Relaxed surfaces of AlZnNO (Pca21)

Miller indices refer to the conventional cell with roughly a = 5.5 Å, b = 6.4 Å, c = 5.1 Å. A slab's termination, or an adsorbate's site, needn't be the most stable one. Unless it was free, the lattice is the bulk crystal's, which may come from another functional.

A (010) slab (8 Al, 8 N, 8 O and 8 Zn atoms), relaxed in r2SCAN:
32
Lattice="5.0973 0 0 0 5.4771 0 0 0 24.8098" pbc="T T F"
O 2.011 0.386 6.969
O 4.56 2.352 6.969
Zn 0.111 0.557 7.155
Zn 2.66 2.181 7.155
Al 5.074 3.214 8.463
N 1.849 3.265 8.545
Al 2.526 5.002 8.463
N 4.398 4.95 8.545
N 1.849 0.523 9.935
N 4.398 2.216 9.935
Al 5.072 0.473 10.003
Al 2.523 2.266 10.003
O 2.017 3.104 11.533
Zn 5.067 3.155 11.515
Zn 2.518 5.061 11.515
O 4.565 5.112 11.533
O 2.017 0.365 13.277
Zn 5.067 0.416 13.295
Zn 2.518 2.323 13.295
O 4.565 2.373 13.277
Al 5.072 3.211 14.807
Al 2.523 5.004 14.807
N 1.849 3.261 14.875
N 4.398 4.954 14.875
N 1.849 0.527 16.265
Al 5.074 0.476 16.347
N 4.398 2.212 16.265
Al 2.526 2.263 16.347
Zn 0.111 3.296 17.655
Zn 2.66 4.92 17.655
O 2.011 3.125 17.841
O 4.56 5.091 17.841
